Relaxed structures: ZnTa2O6

Biaxial strain was applied to ZnTa2O6 in the (100) plane. Positive strain is tensile. The atoms and the rest of the lattice relaxed, so that the only stress is the imposed one.

ZnTa2O6 (P42/mnm), relaxed in r2SCAN (VASP):
{"group": "P4_2/mnm", "cell": {"a": 4.746, "c": 9.209}, "sites": [["O", "4f", 0.1892, 0.8108, 0.5], ["O", "8j", 0.2043, 0.7957, 0.177], ["Ta", "4e", 0, 0, 0.332], ["Zn", "2a", 0, 0, 0]]}

ZnTa2O6 (P42/mnm), +0.5% biaxial strain in the (100) plane, relaxed in r2SCAN (VASP):
{"group": "Pnnm", "cell": {"a": 4.717, "b": 4.77, "c": 9.255}, "sites": [["O", "4g", 0.1915, 0.8134, 0.5], ["O", "8h", 0.2061, 0.7978, 0.1774], ["Ta", "4e", 0, 0, 0.3322], ["Zn", "2a", 0, 0, 0]]}

ZnTa2O6 (P42/mnm), +0.5% biaxial strain in the (100) plane, relaxed in PBEsol (VASP):
{"group": "Pnnm", "cell": {"a": 4.717, "b": 4.771, "c": 9.212}, "sites": [["O", "4g", 0.192, 0.813, 0.5], ["O", "8h", 0.2063, 0.7975, 0.1773], ["Ta", "4e", 0, 0, 0.3322], ["Zn", "2a", 0, 0, 0]]}

ZnTa2O6 (P42/mnm), +1% biaxial strain in the (100) plane, relaxed in r2SCAN (VASP):
{"group": "Pnnm", "cell": {"a": 4.688, "b": 4.793, "c": 9.301}, "sites": [["O", "4g", 0.1936, 0.8157, 0.5], ["O", "8h", 0.2077, 0.7995, 0.1779], ["Ta", "4e", 0, 0, 0.3324], ["Zn", "2a", 0, 0, 0]]}

ZnTa2O6 (P42/mnm), +1% biaxial strain in the (100) plane, relaxed in PBEsol (VASP):
{"group": "Pnnm", "cell": {"a": 4.687, "b": 4.794, "c": 9.258}, "sites": [["O", "4g", 0.1943, 0.8155, 0.5], ["O", "8h", 0.2081, 0.7995, 0.1777], ["Ta", "4e", 0, 0, 0.3324], ["Zn", "2a", 0, 0, 0]]}

ZnTa2O6 (P42/mnm), +1.5% biaxial strain in the (100) plane, relaxed in r2SCAN (VASP):
{"group": "Pnnm", "cell": {"a": 4.66, "b": 4.817, "c": 9.347}, "sites": [["O", "4g", 0.1954, 0.8177, 0.5], ["O", "8h", 0.2091, 0.8009, 0.1783], ["Ta", "4e", 0, 0, 0.3326], ["Zn", "2a", 0, 0, 0]]}

ZnTa2O6 (P42/mnm), +1.5% biaxial strain in the (100) plane, relaxed in PBEsol (VASP):
{"group": "Pnnm", "cell": {"a": 4.659, "b": 4.818, "c": 9.304}, "sites": [["O", "4g", 0.1962, 0.8176, 0.5], ["O", "8h", 0.2096, 0.801, 0.1781], ["Ta", "4e", 0, 0, 0.3326], ["Zn", "2a", 0, 0, 0]]}

ZnTa2O6 (P42/mnm), +1.5% biaxial strain in the (100) plane, other dimensions held, relaxed in r2SCAN (VASP):
{"group": "Pnnm", "cell": {"a": 4.746, "b": 4.817, "c": 9.347}, "sites": [["O", "4g", 0.1897, 0.8154, 0.5], ["O", "8h", 0.2064, 0.7972, 0.179], ["Ta", "4e", 0, 0, 0.3321], ["Zn", "2a", 0, 0, 0]]}

ZnTa2O6 (P42/mnm), +1.5% biaxial strain in the (100) plane, other dimensions held, relaxed in PBEsol (VASP):
{"group": "Pnnm", "cell": {"a": 4.747, "b": 4.818, "c": 9.304}, "sites": [["O", "4g", 0.1904, 0.8152, 0.5], ["O", "8h", 0.207, 0.7972, 0.1789], ["Ta", "4e", 0, 0, 0.332], ["Zn", "2a", 0, 0, 0]]}
